Relaxed structures from a DFT study of Cl on O's site in amorphous Ga-Zn oxide (Ga:Zn = 5:1)

They can include metastable forms and reference structures, such as a clean host or a free molecule. Learned potentials proposed many of the starting structures, and made any amorphous part.

A periodic cell (ClGa60O101Zn12, charge +1), relaxed in r2SCAN:
174
Lattice="12.803 0 0 0 12.803 0 0 0 12.803" pbc="T T T"
O 0.399 2.089 0.034
O 2.415 8.13 0.126
O 7.676 9.298 0.05
Ga 9.556 3.125 0.24
Zn 11.917 10.569 0.151
Ga 2.428 9.924 0.259
O 10.121 1.403 0.442
Ga 3.957 7.207 0.389
O 5.345 0.243 0.575
O 7.617 6.329 0.579
O 11.017 4.234 0.738
O 9.034 11.757 0.675
Ga 2.123 2.168 0.758
O 12.608 7.24 0.858
O 10.486 9.281 0.851
Ga 7.136 12.493 0.978
O 5.559 4.228 1.054
Ga 5.857 2.155 1.154
Ga 7.028 7.946 1.161
O 11.956 12.236 1.27
O 2.279 0.348 1.367
O 1.076 10.481 1.442
O 3.863 10.516 1.408
Zn 1.165 5.938 1.533
O 8.356 3.603 1.565
O 5.234 8.009 1.631
Ga 3.979 12.365 1.578
Ga 7.12 4.992 1.716
Ga 8.737 10.122 1.701
O 3.114 6.103 1.826
Ga 10.219 12.675 1.829
O 7.326 1.296 2.026
Ga 11.429 8.08 1.97
O 4.352 2.241 2.194
O 1.905 3.328 2.173
Zn 3.815 4.171 2.21
Ga 0.771 12.34 2.23
O 7.008 11.157 2.257
Ga 10.968 5.003 2.438
O 8.126 8.575 2.565
O 10.309 6.757 2.725
Ga 4.468 9.271 2.778
O 12.725 5.279 2.88
O 9.889 11.036 2.892
Ga 8.701 2.372 2.971
Ga 1.239 9.561 3.094
O 0.104 1.071 3.219
O 9.968 0.988 3.252
O 7.411 5.788 3.296
O 2.784 8.602 3.319
O 4.591 12.585 3.308
O 12.502 8.639 3.379
O 10.192 3.761 3.492
Ga 3.429 6.65 3.619
Ga 1.238 2.489 3.656
Ga 9.003 7.526 3.841
O 1.185 11.324 3.809
Ga 6.173 11.626 3.846
Ga 4.364 1.505 3.876
O 4.405 5.003 3.885
O 4.934 7.632 4.246
O 5.175 10.12 4.281
Ga 11.352 0.848 4.517
O 2.813 2.205 4.612
Ga 0.344 5.216 4.644
Ga 6.35 6.462 4.582
Ga 9.787 10.601 4.645
O 8.208 2.725 4.736
O 1.987 6.093 4.702
O 10.158 8.781 4.875
O 5.436 2.527 4.973
O 6.559 0.056 5.131
O 0.472 3.432 5.052
O 7.846 7.383 5.247
Zn 11.976 8.049 5.25
Ga 9.814 3.562 5.284
O 8.024 10.665 5.267
O 10.788 11.946 5.429
Ga 1.377 12.189 5.399
Ga 4.72 4.181 5.49
O 0.018 0.61 5.747
O 12.037 6.127 5.745
Ga 4.565 9.013 5.744
O 2.991 0.031 5.838
Ga 6.987 1.806 5.768
O 10.918 2.174 5.78
O 5.838 5.527 6.107
O 0.961 8.424 6.135
Zn 7.81 8.978 6.239
Ga 2.09 6.957 6.315
Ga 3.008 1.963 6.509
O 9.687 4.913 6.458
Ga 12.645 2.437 6.596
O 3.799 7.495 6.569
O 3.36 10.218 6.582
Ga 7.377 11.876 6.586
O 0.655 11.2 6.829
O 3.645 3.742 6.906
O 8.143 0.705 6.987
O 5.972 8.673 7.031
Ga 11.783 12.082 6.989
Ga 1.694 9.736 7.19
Ga 3.987 12.048 7.169
O 5.69 11.408 7.341
O 6.766 2.944 7.373
Ga 11.32 5.405 7.396
O 4.378 1.18 7.531
O 1.462 1.859 7.51
Ga 5.447 6.797 7.483
Zn 8.116 4.667 7.637
O 12.252 3.803 7.803
O 1.741 6.039 7.838
O 7.936 10.502 7.913
O 7.164 6.225 8.204
O 11.98 7.065 8.316
O 12.153 0.529 8.369
O 10.906 11.035 8.392
Ga 8.049 1.765 8.471
Ga 5.357 2.364 8.506
Zn 3.195 4.803 8.5
O 9.47 8.286 8.533
Ga 6.156 10.022 8.541
O 9.071 3.221 8.665
O 2.879 11.958 8.713
Ga 1.309 0.354 8.786
Ga 0.881 7.22 8.914
O 1.485 9.034 8.915
Ga 9.426 10.094 8.897
O 4.413 6.332 8.953
O 10.239 5.462 9.076
Ga 7.938 7.454 9.248
Zn 0.428 3.187 9.397
O 6.582 1.305 9.477
Ga 10.628 7.174 9.627
O 6.573 8.566 9.657
O 4.481 3.281 9.837
Ga 11.597 12.135 9.752
O 0.573 11.738 9.883
Cl 9.553 0.757 9.992
Ga 10.129 3.875 10.001
O 2.038 4.146 9.959
O 5.444 10.789 10.133
O 1.48 1.569 10.152
Ga 3.894 11.739 10.287
Ga 1.334 10.191 10.354
Ga 3.092 2.267 10.594
Ga 5.113 6.558 10.603
O 11.762 3.41 10.746
O 1.121 6.856 10.706
O 9.138 10.303 10.701
O 4.225 0.644 10.81
O 8.824 7.089 10.811
O 6.244 5.168 11.001
O 11.26 7.947 11.129
Ga 6.045 0.874 11.201
Ga 2.065 5.348 11.306
Zn 6.271 9.458 11.415
O 2.807 10.707 11.382
O 9.044 3.917 11.497
Zn 8.013 5.549 11.641
Ga 9.112 11.914 11.601
O 11.136 11.999 11.554
O 5.147 7.888 11.844
O 0.426 9.622 11.838
Ga 5.097 3.987 11.878
O 3.806 5.658 11.859
Zn 9.493 8.659 11.905
O 7.34 12.53 11.874
Ga 0.11 7.794 11.964
O 6.185 2.454 12.146
O 3.328 2.891 12.338
Zn 11.867 0.791 12.535
Ga 12.432 3.727 12.452
O 0.982 4.904 12.679

A periodic cell (ClGa60O101Zn12, charge +1), relaxed in HSE06:
174
Lattice="12.803 0 0 0 12.803 0 0 0 12.803" pbc="T T T"
O 0.399 2.095 0.029
O 2.429 8.149 0.128
O 7.673 9.29 0.052
Zn 11.911 10.579 0.144
Ga 9.556 3.132 0.251
Ga 2.444 9.935 0.266
O 10.115 1.411 0.444
Ga 3.956 7.214 0.391
O 5.349 0.237 0.589
O 7.598 6.322 0.585
O 9.036 11.759 0.672
Ga 2.117 2.167 0.753
O 11.02 4.23 0.75
O 12.61 7.248 0.851
O 10.491 9.284 0.855
Ga 7.14 12.493 0.979
O 5.554 4.215 1.055
Ga 5.859 2.139 1.156
Ga 7.032 7.943 1.167
O 11.957 12.241 1.272
O 2.281 0.353 1.368
O 1.085 10.491 1.434
O 3.865 10.527 1.417
Zn 1.162 5.944 1.53
O 8.35 3.595 1.569
O 5.237 8.025 1.621
Ga 3.979 12.373 1.588
Ga 7.112 4.981 1.715
Ga 8.739 10.125 1.695
O 3.116 6.114 1.83
Ga 10.218 12.675 1.826
O 7.332 1.294 2.02
Ga 11.437 8.084 1.966
O 4.365 2.236 2.2
O 1.914 3.313 2.174
Zn 3.815 4.167 2.217
Ga 0.773 12.344 2.227
O 7.014 11.164 2.261
Ga 10.972 5.007 2.446
O 8.139 8.575 2.557
O 10.318 6.764 2.725
Ga 4.466 9.268 2.779
O 12.726 5.282 2.886
O 9.876 11.046 2.891
Ga 8.703 2.367 2.972
Ga 1.245 9.571 3.082
O 9.987 0.998 3.241
O 0.115 1.069 3.227
O 7.375 5.767 3.292
O 2.785 8.612 3.319
O 4.588 12.589 3.317
O 12.515 8.644 3.367
O 10.18 3.776 3.493
Ga 3.43 6.647 3.623
Ga 1.25 2.482 3.659
Ga 9.031 7.559 3.841
O 1.185 11.328 3.801
Ga 6.161 11.63 3.839
Ga 4.371 1.51 3.879
O 4.371 4.991 3.899
O 4.933 7.629 4.239
O 5.181 10.115 4.278
Ga 11.361 0.851 4.515
O 2.816 2.183 4.615
Ga 0.354 5.218 4.647
Ga 6.356 6.472 4.58
Ga 9.797 10.612 4.643
O 8.22 2.706 4.737
O 1.982 6.115 4.707
O 10.179 8.794 4.857
O 5.444 2.524 4.975
O 0.491 3.435 5.047
O 6.58 0.045 5.122
O 7.86 7.387 5.224
Zn 11.996 8.046 5.242
Ga 9.816 3.557 5.279
O 8.054 10.659 5.296
O 10.799 11.953 5.424
Ga 1.372 12.187 5.394
Ga 4.73 4.179 5.494
O 0.02 0.609 5.747
O 12.04 6.122 5.743
Ga 4.566 9.019 5.748
O 2.982 0.018 5.845
Ga 6.992 1.798 5.767
O 10.937 2.183 5.765
O 5.833 5.539 6.098
O 0.964 8.422 6.156
Zn 7.795 8.974 6.231
Ga 2.101 6.966 6.321
Ga 3.01 1.955 6.508
O 9.699 4.893 6.466
Ga 12.659 2.441 6.586
O 3.81 7.499 6.564
O 3.358 10.212 6.592
Ga 7.379 11.873 6.59
O 0.647 11.191 6.813
O 3.651 3.732 6.9
O 8.132 0.704 6.992
O 5.975 8.675 7.027
Ga 11.787 12.082 6.987
Ga 1.691 9.741 7.198
Ga 3.983 12.043 7.171
O 5.687 11.404 7.333
O 6.765 2.933 7.372
Ga 11.328 5.396 7.395
O 4.383 1.171 7.517
O 1.464 1.849 7.501
Ga 5.45 6.8 7.481
Zn 8.132 4.67 7.653
O 12.265 3.801 7.795
O 1.753 6.059 7.844
O 7.931 10.525 7.935
O 7.169 6.234 8.197
O 11.98 7.05 8.324
O 12.156 0.519 8.368
O 10.901 11.039 8.388
Ga 8.041 1.766 8.47
Ga 5.355 2.351 8.496
Zn 3.193 4.794 8.497
O 9.468 8.295 8.54
Ga 6.159 10.037 8.545
O 9.056 3.219 8.694
O 2.879 11.967 8.716
Ga 1.306 0.355 8.785
O 4.424 6.323 8.949
Ga 0.878 7.226 8.915
O 1.478 9.04 8.92
Ga 9.422 10.103 8.899
O 10.243 5.453 9.074
Ga 7.931 7.464 9.243
Zn 0.426 3.192 9.405
O 6.58 1.306 9.478
Ga 10.618 7.167 9.618
O 6.581 8.584 9.646
Ga 11.598 12.129 9.745
O 4.465 3.262 9.815
O 0.572 11.733 9.871
Cl 9.55 0.746 9.982
Ga 10.123 3.88 10.014
O 2.03 4.159 9.961
O 1.49 1.572 10.142
O 5.425 10.781 10.132
Ga 3.885 11.736 10.289
Ga 1.325 10.19 10.362
Ga 3.101 2.254 10.594
Ga 5.087 6.527 10.611
O 1.112 6.864 10.708
O 9.153 10.312 10.703
O 4.231 0.634 10.818
O 11.757 3.42 10.753
O 8.807 7.082 10.799
O 6.22 5.148 11.015
O 11.238 7.919 11.13
Ga 6.049 0.874 11.197
Ga 2.051 5.354 11.304
Zn 6.254 9.437 11.411
O 2.793 10.714 11.385
O 9.051 3.932 11.514
O 11.136 12.014 11.545
Zn 7.991 5.551 11.64
Ga 9.112 11.919 11.599
O 5.142 7.865 11.835
O 0.4 9.616 11.824
Ga 5.083 3.977 11.907
O 3.788 5.655 11.866
Zn 9.482 8.656 11.898
O 7.344 12.539 11.878
Ga 0.085 7.794 11.954
O 6.168 2.445 12.151
O 3.326 2.884 12.333
Zn 11.857 0.801 12.542
Ga 12.428 3.731 12.457
O 0.974 4.907 12.677

A periodic cell (Ga60O102Zn12), relaxed in r2SCAN:
174
Lattice="12.803 0 0 0 12.803 0 0 0 12.803" pbc="T T T"
O 7.66 9.299 0.046
O 0.409 2.098 0.068
O 2.401 8.169 0.1
Zn 11.818 10.635 0.071
Ga 2.41 9.963 0.248
Ga 9.55 3.147 0.285
O 10.12 1.429 0.411
Ga 3.934 7.229 0.389
O 5.356 0.245 0.571
O 7.606 6.336 0.588
O 9.038 11.776 0.612
Ga 2.141 2.175 0.771
O 11.019 4.247 0.779
O 10.475 9.295 0.84
O 12.631 7.268 0.88
Ga 7.164 12.496 0.956
O 5.543 4.231 1.061
Ga 5.856 2.156 1.165
Ga 7.021 7.955 1.169
O 11.953 12.252 1.252
O 2.296 0.355 1.37
O 1.083 10.502 1.449
O 3.867 10.524 1.397
O 8.339 3.613 1.603
Zn 1.152 5.931 1.555
O 5.224 8.025 1.629
Ga 3.997 12.37 1.589
Ga 7.097 5.002 1.723
Ga 8.736 10.149 1.657
O 3.101 6.129 1.833
Ga 10.205 12.705 1.775
O 7.328 1.297 2.027
Ga 11.436 8.117 1.967
O 4.35 2.238 2.202
O 1.913 3.344 2.182
Zn 3.817 4.179 2.224
Ga 0.769 12.353 2.212
O 7.016 11.178 2.257
Ga 10.956 5.024 2.479
O 8.127 8.604 2.554
O 10.315 6.791 2.733
Ga 4.467 9.283 2.791
O 12.717 5.284 2.912
O 9.872 11.064 2.86
Ga 8.672 2.368 3.006
Ga 1.24 9.591 3.096
O 9.98 1.016 3.213
O 0.103 1.103 3.179
O 7.387 5.811 3.295
O 2.777 8.624 3.331
O 4.62 12.589 3.316
O 12.497 8.674 3.391
O 10.154 3.802 3.534
Ga 3.415 6.653 3.638
Ga 1.242 2.504 3.673
Ga 9.008 7.576 3.837
O 1.212 11.358 3.808
Ga 4.37 1.504 3.892
O 4.372 5.001 3.905
Ga 6.209 11.642 3.872
O 4.92 7.653 4.239
O 5.181 10.137 4.295
Ga 11.375 0.866 4.473
O 2.802 2.17 4.622
Ga 6.349 6.503 4.583
Ga 9.776 10.635 4.613
Ga 0.327 5.213 4.685
O 1.951 6.134 4.715
O 8.206 2.683 4.78
O 10.155 8.817 4.873
O 5.437 2.521 4.986
O 0.469 3.43 5.078
O 6.572 0.08 5.173
O 7.848 7.422 5.237
Ga 9.797 3.541 5.321
Zn 11.967 8.053 5.254
O 8.016 10.69 5.256
O 10.807 11.968 5.372
Ga 1.421 12.222 5.399
Ga 4.747 4.178 5.514
O 0.047 0.626 5.699
O 10.923 2.158 5.762
O 11.983 6.121 5.761
Ga 4.557 9.027 5.759
O 3.041 0.043 5.867
Ga 6.985 1.837 5.89
O 5.817 5.572 6.088
O 0.931 8.442 6.175
Ga 2.083 6.986 6.332
Zn 7.835 9 6.264
Ga 3.04 1.976 6.543
Ga 12.625 2.389 6.633
O 9.652 4.824 6.563
O 3.794 7.508 6.575
O 3.353 10.225 6.616
Ga 7.372 11.88 6.609
O 0.67 11.247 6.825
O 3.565 3.788 6.858
Ga 11.776 12.085 6.949
O 5.974 8.661 7.034
O 8.097 0.696 7.111
Ga 1.675 9.767 7.216
Ga 3.991 12.07 7.227
O 6.661 3.092 7.311
Ga 11.291 5.369 7.432
O 5.686 11.402 7.376
O 1.471 1.828 7.514
Ga 5.47 6.785 7.495
O 4.41 1.208 7.602
Zn 8.076 4.469 7.746
O 12.266 3.791 7.821
O 1.731 6.086 7.864
O 7.933 10.453 7.9
O 7.181 6.161 8.214
O 12.043 0.65 8.257
O 10.885 11.048 8.306
O 11.947 6.999 8.368
Zn 3.186 4.818 8.472
O 9.48 8.266 8.546
Ga 6.145 9.993 8.548
Ga 5.518 2.338 8.555
O 2.83 11.957 8.737
Ga 1.239 0.366 8.787
Ga 8.416 1.297 8.83
O 9.093 2.975 8.79
Ga 0.847 7.259 8.932
O 1.397 9.094 8.943
Ga 9.446 10.089 8.896
O 4.418 6.324 8.953
O 10.193 5.388 9.117
Ga 7.939 7.425 9.226
Zn 0.434 3.2 9.421
O 6.697 1.271 9.533
Ga 10.591 7.111 9.675
O 6.571 8.535 9.657
Ga 11.32 12.352 9.654
O 0.366 11.817 9.786
O 9.489 0.21 9.855
O 4.543 3.24 9.865
Ga 10.121 3.799 10.04
O 2.067 4.146 9.953
O 5.39 10.739 10.138
O 1.477 1.575 10.158
Ga 1.178 10.321 10.339
Ga 3.86 11.725 10.296
Ga 3.11 2.255 10.571
Ga 5.105 6.56 10.609
O 1.124 6.869 10.714
O 9.169 10.295 10.703
O 4.228 0.629 10.802
O 11.767 3.37 10.786
O 8.813 7.088 10.81
O 6.239 5.176 11.017
Ga 6.031 0.876 11.223
O 11.257 7.88 11.167
Ga 2.059 5.354 11.301
Zn 6.275 9.446 11.415
O 2.68 10.797 11.378
O 9.044 3.929 11.54
Ga 9.119 12.028 11.454
O 11.124 12.09 11.529
Zn 8.009 5.554 11.651
O 5.126 7.896 11.843
O 0.35 9.661 11.83
Ga 5.088 3.972 11.859
O 3.794 5.667 11.864
Zn 9.493 8.683 11.884
O 7.34 12.546 11.853
Ga 0.126 7.818 11.979
O 6.188 2.459 12.162
O 3.328 2.885 12.325
Zn 11.881 0.817 12.494
Ga 12.43 3.728 12.492
O 0.974 4.919 12.68

A periodic cell (Ga60O102Zn12), relaxed in HSE06:
174
Lattice="12.803 0 0 0 12.803 0 0 0 12.803" pbc="T T T"
O 7.658 9.289 0.046
O 0.407 2.106 0.062
O 2.417 8.184 0.103
Zn 11.808 10.644 0.062
Ga 9.551 3.155 0.295
Ga 2.425 9.97 0.255
O 10.116 1.437 0.42
Ga 3.936 7.233 0.391
O 5.361 0.239 0.587
O 7.59 6.328 0.593
O 9.039 11.779 0.612
Ga 2.132 2.172 0.766
O 11.022 4.245 0.789
O 10.478 9.297 0.845
O 12.632 7.277 0.871
Ga 7.168 12.495 0.959
O 5.54 4.215 1.054
Ga 5.858 2.141 1.166
Ga 7.026 7.951 1.174
O 11.954 12.255 1.256
O 2.299 0.359 1.373
O 1.095 10.512 1.445
O 3.87 10.534 1.405
Zn 1.151 5.939 1.547
O 8.336 3.605 1.607
O 5.228 8.04 1.62
Ga 3.997 12.377 1.6
Ga 7.089 4.988 1.72
Ga 8.74 10.151 1.652
O 3.105 6.138 1.837
Ga 10.205 12.705 1.776
O 7.335 1.295 2.021
Ga 11.443 8.12 1.963
O 4.367 2.232 2.213
O 1.923 3.328 2.184
Zn 3.821 4.173 2.227
Ga 0.772 12.355 2.211
O 7.021 11.185 2.263
Ga 10.961 5.029 2.485
O 8.139 8.604 2.545
O 10.323 6.798 2.734
Ga 4.464 9.28 2.79
O 12.72 5.288 2.915
O 9.862 11.073 2.86
Ga 8.674 2.362 3.006
Ga 1.246 9.6 3.088
O 9.996 1.025 3.207
O 0.116 1.099 3.189
O 7.346 5.785 3.29
O 2.779 8.634 3.331
O 4.614 12.592 3.326
O 12.508 8.679 3.378
O 10.145 3.817 3.533
Ga 3.418 6.647 3.64
Ga 1.256 2.497 3.676
Ga 9.035 7.609 3.837
O 1.211 11.362 3.804
Ga 4.377 1.509 3.899
O 4.336 4.986 3.918
Ga 6.196 11.646 3.866
O 4.918 7.647 4.232
O 5.187 10.13 4.291
Ga 11.383 0.87 4.472
O 2.807 2.152 4.63
Ga 6.355 6.511 4.582
Ga 9.784 10.649 4.613
Ga 0.337 5.218 4.684
O 1.946 6.156 4.718
O 8.218 2.667 4.781
O 10.173 8.832 4.859
O 5.443 2.518 4.995
O 0.488 3.437 5.07
O 6.588 0.072 5.167
O 7.861 7.426 5.214
Zn 11.983 8.053 5.248
Ga 9.8 3.539 5.314
O 8.042 10.688 5.28
O 10.816 11.976 5.37
Ga 1.416 12.223 5.396
Ga 4.752 4.176 5.518
O 0.049 0.628 5.7
O 10.943 2.171 5.748
O 11.988 6.118 5.758
Ga 4.557 9.033 5.761
O 3.032 0.033 5.877
Ga 6.991 1.833 5.89
O 5.811 5.58 6.079
O 0.934 8.449 6.189
Ga 2.09 7.004 6.332
Zn 7.819 8.999 6.254
Ga 3.041 1.969 6.548
Ga 12.641 2.4 6.619
O 9.662 4.808 6.567
O 3.803 7.513 6.569
O 3.352 10.221 6.625
Ga 7.371 11.878 6.612
O 0.664 11.243 6.813
O 3.575 3.777 6.861
O 5.976 8.662 7.029
Ga 11.778 12.087 6.951
O 8.086 0.694 7.117
Ga 1.672 9.776 7.223
Ga 3.987 12.067 7.231
O 6.665 3.081 7.315
Ga 11.296 5.363 7.429
O 5.682 11.399 7.37
O 1.47 1.819 7.508
Ga 5.473 6.787 7.492
O 4.411 1.202 7.599
O 12.28 3.793 7.811
Zn 8.08 4.467 7.75
O 1.736 6.113 7.864
O 7.927 10.468 7.915
O 7.183 6.168 8.207
O 12.045 0.639 8.261
O 10.879 11.051 8.303
O 11.944 6.993 8.37
Zn 3.171 4.824 8.462
Ga 6.147 10.004 8.549
Ga 5.517 2.33 8.552
O 9.476 8.272 8.55
O 2.828 11.963 8.74
Ga 1.233 0.367 8.788
Ga 8.414 1.296 8.832
O 9.085 2.974 8.816
O 4.427 6.316 8.947
Ga 0.84 7.269 8.932
O 1.389 9.101 8.946
Ga 9.441 10.095 8.895
O 10.202 5.381 9.116
Ga 7.932 7.432 9.219
Zn 0.435 3.206 9.426
O 6.695 1.269 9.533
O 6.579 8.55 9.645
Ga 10.581 7.107 9.664
Ga 11.316 12.346 9.651
O 0.364 11.815 9.783
O 9.485 0.205 9.851
O 4.54 3.215 9.868
O 2.063 4.162 9.949
O 1.489 1.579 10.147
Ga 10.117 3.805 10.051
O 5.373 10.729 10.134
Ga 1.169 10.321 10.345
Ga 3.851 11.715 10.297
Ga 3.121 2.231 10.577
Ga 5.079 6.527 10.615
O 1.112 6.878 10.714
O 9.182 10.3 10.702
O 4.235 0.61 10.813
O 11.764 3.38 10.79
O 8.799 7.08 10.797
O 6.22 5.158 11.026
Ga 6.036 0.87 11.219
O 11.234 7.86 11.165
Ga 2.047 5.362 11.296
Zn 6.26 9.423 11.409
O 2.668 10.796 11.38
Ga 9.117 12.028 11.451
O 11.12 12.103 11.524
O 9.054 3.942 11.554
Zn 7.991 5.556 11.651
O 5.125 7.871 11.833
O 0.326 9.655 11.819
Ga 5.081 3.952 11.867
O 3.778 5.664 11.866
Zn 9.482 8.679 11.877
O 7.342 12.547 11.858
Ga 0.098 7.82 11.967
O 6.179 2.444 12.166
O 3.326 2.871 12.324
Zn 11.868 0.825 12.507
Ga 12.427 3.733 12.494
O 0.968 4.921 12.675

A periodic cell (ClGa60O101Zn12, charge -1), relaxed in r2SCAN:
174
Lattice="12.803 0 0 0 12.803 0 0 0 12.803" pbc="T T T"
O 0.344 2.038 0.007
O 2.425 8.127 0.122
O 7.639 9.291 0.107
Zn 11.854 10.553 0.115
Ga 9.532 3.104 0.212
Ga 2.431 9.918 0.271
O 10.074 1.394 0.394
Ga 3.955 7.192 0.39
O 5.338 0.244 0.59
O 7.583 6.306 0.591
Ga 2.063 2.148 0.736
O 11 4.223 0.716
O 8.996 11.728 0.72
O 12.604 7.235 0.862
O 10.466 9.274 0.879
O 5.515 4.219 1.038
Ga 7.138 12.483 1.005
Ga 5.842 2.144 1.162
Ga 6.992 7.923 1.166
O 2.292 0.338 1.336
O 11.922 12.194 1.298
O 1.083 10.483 1.436
O 3.869 10.521 1.416
O 8.324 3.59 1.537
Zn 1.162 5.929 1.513
Ga 3.989 12.37 1.618
Ga 7.079 4.968 1.719
O 5.206 7.988 1.663
O 3.104 6.101 1.826
Ga 8.685 10.104 1.784
Ga 10.191 12.558 1.92
O 7.306 1.288 2.048
Ga 11.434 8.096 1.987
O 1.927 3.325 2.15
Zn 3.806 4.146 2.214
Ga 0.769 12.349 2.19
O 4.381 2.226 2.256
O 6.959 11.142 2.282
Ga 10.952 5.013 2.403
O 8.063 8.532 2.588
O 10.294 6.757 2.688
Ga 4.475 9.289 2.786
Ga 8.693 2.373 2.95
O 12.71 5.286 2.854
O 0.14 1.175 3.041
O 9.783 11.004 3.005
Ga 1.255 9.592 3.097
O 10.008 1.063 3.171
O 7.356 5.702 3.326
O 2.796 8.621 3.329
O 4.617 12.564 3.345
O 12.539 8.639 3.382
O 10.15 3.808 3.475
Ga 3.433 6.654 3.615
Ga 1.29 2.505 3.668
Ga 9.024 7.551 3.844
O 1.268 11.377 3.772
Ga 4.398 1.478 3.936
O 4.336 4.978 3.906
Ga 6.23 11.599 3.921
O 4.936 7.612 4.269
O 5.18 10.108 4.304
Ga 11.487 0.97 4.367
O 2.84 2.209 4.647
Ga 0.329 5.279 4.617
Ga 6.366 6.468 4.611
O 8.219 2.693 4.74
O 1.964 6.164 4.69
O 10.177 8.745 4.774
Ga 9.879 10.628 4.867
O 5.451 2.528 5.024
O 0.529 3.513 5.024
O 11.122 12.061 5.02
O 6.524 0.062 5.207
Ga 9.808 3.568 5.267
O 7.856 7.396 5.252
Zn 11.957 8.102 5.286
O 7.992 10.699 5.261
Ga 1.417 12.264 5.361
O 0.233 0.838 5.55
Ga 4.697 4.172 5.507
O 10.968 2.211 5.701
O 12.021 6.158 5.742
Ga 7.009 1.802 5.813
Ga 4.581 9.011 5.763
O 3.046 0.048 5.866
O 5.819 5.522 6.124
O 0.95 8.452 6.157
Ga 2.088 6.99 6.319
Zn 7.86 9.001 6.275
Ga 12.678 2.479 6.526
O 9.676 4.909 6.454
Ga 2.971 1.947 6.57
O 3.799 7.507 6.595
O 3.376 10.22 6.598
Ga 7.387 11.854 6.653
O 0.693 11.257 6.764
Ga 11.682 11.895 6.789
O 3.611 3.736 6.922
O 10.428 10.548 6.876
O 8.163 0.693 7.029
O 5.99 8.674 7.032
Ga 1.694 9.781 7.186
Ga 3.973 12.042 7.227
O 6.766 2.929 7.411
Ga 11.309 5.415 7.387
O 5.679 11.422 7.411
Ga 5.466 6.808 7.5
O 4.315 1.184 7.647
O 1.4 1.854 7.574
Zn 8.117 4.674 7.663
O 12.25 3.813 7.769
O 1.738 6.057 7.836
O 7.935 10.482 7.964
O 12.005 0.213 8.237
O 7.194 6.259 8.203
O 11.975 7.074 8.316
Ga 8.097 1.719 8.545
Ga 5.376 2.352 8.548
Zn 3.186 4.816 8.502
O 9.479 8.327 8.537
Ga 6.187 10.024 8.585
O 9.067 3.227 8.663
Ga 9.693 10.214 8.69
O 2.805 11.903 8.735
Ga 1.126 0.269 8.78
Ga 0.871 7.233 8.914
O 1.47 9.049 8.91
O 4.423 6.313 8.958
O 10.232 5.477 9.064
Ga 7.945 7.539 9.235
Zn 0.431 3.159 9.356
O 6.588 1.289 9.511
Ga 10.602 7.204 9.612
O 6.457 8.486 9.662
Ga 11.415 11.673 9.659
O 4.472 3.254 9.884
O 2.028 4.123 9.941
O 0.455 11.683 9.923
Ga 10.126 3.89 9.992
Cl 9.57 0.798 10.07
O 1.433 1.507 10.135
O 5.436 10.778 10.165
Ga 3.872 11.715 10.283
Ga 1.318 10.184 10.371
Ga 3.054 2.206 10.577
Ga 5.147 6.595 10.596
O 11.772 3.442 10.708
O 1.112 6.843 10.704
O 8.898 10.239 10.683
O 4.211 0.616 10.811
O 8.793 7.111 10.807
O 6.236 5.166 10.991
O 11.238 7.929 11.139
Ga 6.029 0.844 11.229
Ga 2.054 5.322 11.296
Zn 6.346 9.472 11.417
O 2.787 10.704 11.394
O 9.041 3.949 11.486
Zn 8 5.571 11.635
Ga 9.069 11.817 11.598
O 11.061 11.9 11.581
Ga 5.071 3.97 11.832
O 3.793 5.651 11.842
O 5.175 7.877 11.886
Zn 9.458 8.722 11.867
O 0.418 9.595 11.852
O 7.322 12.516 11.905
Ga 0.084 7.776 11.962
O 6.159 2.444 12.15
O 3.276 2.852 12.318
Ga 12.408 3.691 12.434
Zn 11.774 0.728 12.503
O 0.963 4.874 12.666
